Relaxed surfaces of InSc4N3 (P63/mmc)

Miller indices refer to the conventional cell with roughly a = 3.2 Å, c = 25.2 Å. A slab's termination, or an adsorbate's site, needn't be the most stable one. Unless it was free, the lattice is the bulk crystal's, which may come from another functional.

A (0001) slab with In beyond the crystal's formula (In3N6Sc8), relaxed in r2SCAN:
17
Lattice="3.2242 0 0 -1.6121 2.7923 0 0 0 40.111" pbc="T T F"
In 1.612 0.931 7.421
Sc 0 0 9.988
N 0 1.862 11.114
Sc 1.612 0.931 12.497
N 0 0 13.759
Sc 0 1.862 15.002
N 1.612 0.931 16.401
Sc 0 0 17.517
In 0 1.862 20.056
Sc 0 0 22.594
N 1.612 0.931 23.71
Sc 0 1.862 25.109
N 0 0 26.352
Sc 1.612 0.931 27.614
N 0 1.862 28.997
Sc 0 0 30.123
In 1.612 0.931 32.69

A (0001) slab with N3Sc4 beyond the crystal's formula (In2N9Sc12), relaxed in r2SCAN:
23
Lattice="3.2242 0 0 -1.6121 2.7923 0 0 0 47.6353" pbc="T T F"
Sc 0 0 7.445
N 0 1.862 8.581
Sc 1.612 0.931 9.957
N 0 0 11.233
Sc 0 1.862 12.459
N 1.612 0.931 13.871
Sc 0 0 14.979
In 0 1.862 17.518
Sc 0 0 20.052
N 1.612 0.931 21.174
Sc 0 1.862 22.564
N 0 0 23.818
Sc 1.612 0.931 25.071
N 0 1.862 26.461
Sc 0 0 27.583
In 1.612 0.931 30.118
Sc 0 0 32.657
N 0 1.862 33.765
Sc 1.612 0.931 35.176
N 0 0 36.403
Sc 0 1.862 37.678
N 1.612 0.931 39.054
Sc 0 0 40.191

A (0001) slab with NSc2 beyond the crystal's formula (In2N7Sc10), relaxed in r2SCAN:
19
Lattice="3.2242 0 0 -1.6121 2.7923 0 0 0 42.6148" pbc="T T F"
Sc 0 1.862 7.491
N 0 0 8.667
Sc 1.612 0.931 9.977
N 0 1.862 11.341
Sc 0 0 12.459
In 1.612 0.931 15.002
Sc 0 0 17.542
N 0 1.862 18.663
Sc 1.612 0.931 20.054
N 0 0 21.307
Sc 0 1.862 22.561
N 1.612 0.931 23.952
Sc 0 0 25.073
In 0 1.862 27.613
Sc 0 0 30.155
N 1.612 0.931 31.274
Sc 0 1.862 32.638
N 0 0 33.948
Sc 1.612 0.931 35.124
